Relaxed surfaces of Ni3Pt6PdB (Cmcm)

Miller indices refer to the conventional cell with roughly a = 2.7 Å, b = 8.9 Å, c = 24.4 Å. A slab's termination, or an adsorbate's site, needn't be the most stable one. Unless it was free, the lattice is the bulk crystal's, which may come from another functional.

A (001) slab (4 B, 12 Ni, 4 Pd and 24 Pt atoms, net moment 16.7 μB), relaxed in r2SCAN:
44
Lattice="2.7496 0 0 0 8.8714 0 0 0 38.7953" pbc="T T F"
Pd 0 5.295 7.424
B 1.375 6.757 7.803
Pt 0 8.003 8.637
Pt 1.375 3.293 8.715
Ni 0 1.49 9.845
Ni 1.375 5.941 9.84
Pt 0 4.034 10.927
Pt 1.375 8.472 10.984
Pt 1.375 1.972 12.142
Pt 0 6.398 12.134
Ni 0 0.036 13.284
Ni 1.375 4.461 13.251
Pt 0 2.54 14.417
Pt 1.375 6.973 14.409
Pt 1.375 0.474 15.585
Pt 0 4.908 15.578
Ni 1.375 2.999 16.719
Ni 0 7.434 16.708
Pt 0 1.034 17.903
Pt 1.375 5.487 17.898
B 1.375 1.74 19.397
Pd 0 3.42 19.385
B 0 6.176 19.399
Pd 1.375 7.855 19.411
Pt 0 1.051 20.898
Pt 1.375 5.47 20.892
Ni 1.375 2.998 22.087
Ni 0 7.435 22.076
Pt 1.375 0.472 23.217
Pt 0 4.91 23.21
Pt 0 2.537 24.387
Pt 1.375 6.976 24.378
Ni 0 0.026 25.544
Ni 1.375 4.472 25.511
Pt 1.375 1.962 26.661
Pt 0 6.408 26.654
Pt 0 4.036 27.811
Pt 1.375 8.47 27.868
Ni 1.375 5.926 28.95
Ni 0 1.505 28.955
Pt 0 7.729 30.08
Pt 1.375 3.568 30.159
B 0 2.322 30.992
Pd 1.375 0.859 31.371

A (001) slab with H2O added as an adsorbate (8 B, 2 H, 24 Ni, 1 O, 8 Pd and 48 Pt atoms, net moment 35.1 μB), relaxed in r2SCAN with the first 76 atoms held:
91
Lattice="5.4993 0 0 0 8.8714 0 0 0 38.7953" pbc="T T F"
Pd 0 5.295 6.174
Pd 2.75 5.295 6.174
B 1.375 6.757 6.553
B 4.124 6.757 6.553
Pt 0 8.003 7.387
Pt 2.75 8.003 7.387
Pt 1.375 3.293 7.465
Pt 4.124 3.293 7.465
Ni 0 1.49 8.595
Ni 2.75 1.49 8.595
Ni 1.375 5.941 8.59
Ni 4.124 5.941 8.59
Pt 0 4.034 9.677
Pt 2.75 4.034 9.677
Pt 1.375 8.472 9.734
Pt 4.124 8.472 9.734
Pt 1.375 1.972 10.892
Pt 4.124 1.972 10.892
Pt 0 6.398 10.884
Pt 2.75 6.398 10.884
Ni 0 0.036 12.034
Ni 2.75 0.036 12.034
Ni 1.375 4.461 12.001
Ni 4.124 4.461 12.001
Pt 0 2.54 13.167
Pt 2.75 2.54 13.167
Pt 1.375 6.973 13.159
Pt 4.124 6.973 13.159
Pt 1.375 0.474 14.335
Pt 4.124 0.474 14.335
Pt 0 4.908 14.328
Pt 2.75 4.908 14.328
Ni 1.375 2.999 15.469
Ni 4.124 2.999 15.469
Ni 0 7.434 15.458
Ni 2.75 7.434 15.458
Pt 1.375 5.487 16.648
Pt 4.124 5.487 16.648
Pt 0 1.034 16.653
Pt 2.75 1.034 16.653
B 1.375 1.74 18.147
B 4.124 1.74 18.147
Pd 0 3.42 18.135
Pd 2.75 3.42 18.135
B 0 6.176 18.149
B 2.75 6.176 18.149
Pd 1.375 7.855 18.161
Pd 4.124 7.855 18.161
Pt 0 1.051 19.648
Pt 2.75 1.051 19.648
Pt 1.375 5.47 19.642
Pt 4.124 5.47 19.642
Ni 1.375 2.998 20.837
Ni 4.124 2.998 20.837
Ni 0 7.435 20.826
Ni 2.75 7.435 20.826
Pt 1.375 0.472 21.967
Pt 4.124 0.472 21.967
Pt 0 4.91 21.96
Pt 2.75 4.91 21.96
Pt 0 2.537 23.137
Pt 2.75 2.537 23.137
Pt 1.375 6.976 23.128
Pt 4.124 6.976 23.128
Ni 0 0.026 24.294
Ni 2.75 0.026 24.294
Ni 1.375 4.472 24.261
Ni 4.124 4.472 24.261
Pt 1.375 1.962 25.411
Pt 4.124 1.962 25.411
Pt 0 6.408 25.404
Pt 2.75 6.408 25.404
Pt 0 4.036 26.561
Pt 2.75 4.036 26.561
Pt 1.375 8.47 26.618
Pt 4.124 8.47 26.618
Ni 2.756 1.526 27.699
Ni 5.489 1.524 27.701
Ni 1.387 5.934 27.672
Ni 4.104 5.939 27.668
Pt 2.743 7.749 28.827
Pt 1.376 3.616 28.91
Pt 4.122 3.641 28.916
Pt 5.49 7.708 28.854
B 5.486 2.377 29.731
B 2.759 2.385 29.752
Pd 1.376 0.914 30.058
Pd 4.117 0.901 30.08
H 5.121 5.619 30.5
O 0.017 6.453 30.819
H 0.962 6.254 30.889

A (001) slab with H2O added as an adsorbate (8 B, 2 H, 24 Ni, 1 O, 8 Pd and 48 Pt atoms, net moment 35 μB), relaxed in r2SCAN with the first 76 atoms held:
91
Lattice="5.4993 0 0 0 8.8714 0 0 0 38.7953" pbc="T T F"
Pd 0 5.295 6.174
Pd 2.75 5.295 6.174
B 1.375 6.757 6.553
B 4.124 6.757 6.553
Pt 0 8.003 7.387
Pt 2.75 8.003 7.387
Pt 1.375 3.293 7.465
Pt 4.124 3.293 7.465
Ni 0 1.49 8.595
Ni 2.75 1.49 8.595
Ni 1.375 5.941 8.59
Ni 4.124 5.941 8.59
Pt 0 4.034 9.677
Pt 2.75 4.034 9.677
Pt 1.375 8.472 9.734
Pt 4.124 8.472 9.734
Pt 1.375 1.972 10.892
Pt 4.124 1.972 10.892
Pt 0 6.398 10.884
Pt 2.75 6.398 10.884
Ni 0 0.036 12.034
Ni 2.75 0.036 12.034
Ni 1.375 4.461 12.001
Ni 4.124 4.461 12.001
Pt 0 2.54 13.167
Pt 2.75 2.54 13.167
Pt 1.375 6.973 13.159
Pt 4.124 6.973 13.159
Pt 1.375 0.474 14.335
Pt 4.124 0.474 14.335
Pt 0 4.908 14.328
Pt 2.75 4.908 14.328
Ni 1.375 2.999 15.469
Ni 4.124 2.999 15.469
Ni 0 7.434 15.458
Ni 2.75 7.434 15.458
Pt 1.375 5.487 16.648
Pt 4.124 5.487 16.648
Pt 0 1.034 16.653
Pt 2.75 1.034 16.653
B 1.375 1.74 18.147
B 4.124 1.74 18.147
Pd 0 3.42 18.135
Pd 2.75 3.42 18.135
B 0 6.176 18.149
B 2.75 6.176 18.149
Pd 1.375 7.855 18.161
Pd 4.124 7.855 18.161
Pt 0 1.051 19.648
Pt 2.75 1.051 19.648
Pt 1.375 5.47 19.642
Pt 4.124 5.47 19.642
Ni 1.375 2.998 20.837
Ni 4.124 2.998 20.837
Ni 0 7.435 20.826
Ni 2.75 7.435 20.826
Pt 1.375 0.472 21.967
Pt 4.124 0.472 21.967
Pt 0 4.91 21.96
Pt 2.75 4.91 21.96
Pt 0 2.537 23.137
Pt 2.75 2.537 23.137
Pt 1.375 6.976 23.128
Pt 4.124 6.976 23.128
Ni 0 0.026 24.294
Ni 2.75 0.026 24.294
Ni 1.375 4.472 24.261
Ni 4.124 4.472 24.261
Pt 1.375 1.962 25.411
Pt 4.124 1.962 25.411
Pt 0 6.408 25.404
Pt 2.75 6.408 25.404
Pt 0 4.036 26.561
Pt 2.75 4.036 26.561
Pt 1.375 8.47 26.618
Pt 4.124 8.47 26.618
Ni 0.026 1.501 27.706
Ni 2.723 1.501 27.706
Ni 1.375 5.93 27.688
Ni 4.124 5.914 27.72
Pt 0.005 7.724 28.832
Pt 2.745 7.724 28.832
Pt 4.124 3.511 28.91
Pt 1.375 3.577 28.898
B 0.056 2.272 29.708
B 2.694 2.272 29.708
Pd 4.124 0.861 30.076
Pd 1.375 0.819 30.287
H 0.617 7.532 31.801
H 2.133 7.532 31.801
O 1.375 8.042 32.116

A (001) slab with NH3 added as an adsorbate (8 B, 3 H, 1 N, 24 Ni, 8 Pd and 48 Pt atoms, net moment 34.7 μB), relaxed in r2SCAN with the first 76 atoms held:
92
Lattice="5.4993 0 0 0 8.8714 0 0 0 38.7953" pbc="T T F"
Pd 0 5.295 6.174
Pd 2.75 5.295 6.174
B 1.375 6.757 6.553
B 4.124 6.757 6.553
Pt 0 8.003 7.387
Pt 2.75 8.003 7.387
Pt 1.375 3.293 7.465
Pt 4.124 3.293 7.465
Ni 0 1.49 8.595
Ni 2.75 1.49 8.595
Ni 1.375 5.941 8.59
Ni 4.124 5.941 8.59
Pt 0 4.034 9.677
Pt 2.75 4.034 9.677
Pt 1.375 8.472 9.734
Pt 4.124 8.472 9.734
Pt 1.375 1.972 10.892
Pt 4.124 1.972 10.892
Pt 0 6.398 10.884
Pt 2.75 6.398 10.884
Ni 0 0.036 12.034
Ni 2.75 0.036 12.034
Ni 1.375 4.461 12.001
Ni 4.124 4.461 12.001
Pt 0 2.54 13.167
Pt 2.75 2.54 13.167
Pt 1.375 6.973 13.159
Pt 4.124 6.973 13.159
Pt 1.375 0.474 14.335
Pt 4.124 0.474 14.335
Pt 0 4.908 14.328
Pt 2.75 4.908 14.328
Ni 1.375 2.999 15.469
Ni 4.124 2.999 15.469
Ni 0 7.434 15.458
Ni 2.75 7.434 15.458
Pt 1.375 5.487 16.648
Pt 4.124 5.487 16.648
Pt 0 1.034 16.653
Pt 2.75 1.034 16.653
B 1.375 1.74 18.147
B 4.124 1.74 18.147
Pd 0 3.42 18.135
Pd 2.75 3.42 18.135
B 0 6.176 18.149
B 2.75 6.176 18.149
Pd 1.375 7.855 18.161
Pd 4.124 7.855 18.161
Pt 0 1.051 19.648
Pt 2.75 1.051 19.648
Pt 1.375 5.47 19.642
Pt 4.124 5.47 19.642
Ni 1.375 2.998 20.837
Ni 4.124 2.998 20.837
Ni 0 7.435 20.826
Ni 2.75 7.435 20.826
Pt 1.375 0.472 21.967
Pt 4.124 0.472 21.967
Pt 0 4.91 21.96
Pt 2.75 4.91 21.96
Pt 0 2.537 23.137
Pt 2.75 2.537 23.137
Pt 1.375 6.976 23.128
Pt 4.124 6.976 23.128
Ni 0 0.026 24.294
Ni 2.75 0.026 24.294
Ni 1.375 4.472 24.261
Ni 4.124 4.472 24.261
Pt 1.375 1.962 25.411
Pt 4.124 1.962 25.411
Pt 0 6.408 25.404
Pt 2.75 6.408 25.404
Pt 0 4.036 26.561
Pt 2.75 4.036 26.561
Pt 1.375 8.47 26.618
Pt 4.124 8.47 26.618
Ni 0 1.534 27.692
Ni 2.75 1.53 27.692
Ni 1.396 5.935 27.659
Ni 4.103 5.935 27.659
Pt 2.75 7.752 28.821
Pt 1.378 3.635 28.911
Pt 4.121 3.635 28.911
Pt 0 7.675 28.89
B 0 2.39 29.735
B 2.75 2.404 29.77
Pd 1.38 0.916 30.041
Pd 4.12 0.916 30.041
H 0 5.59 30.481
N 0 6.586 30.709
H 0.829 6.8 31.251
H 4.67 6.8 31.251
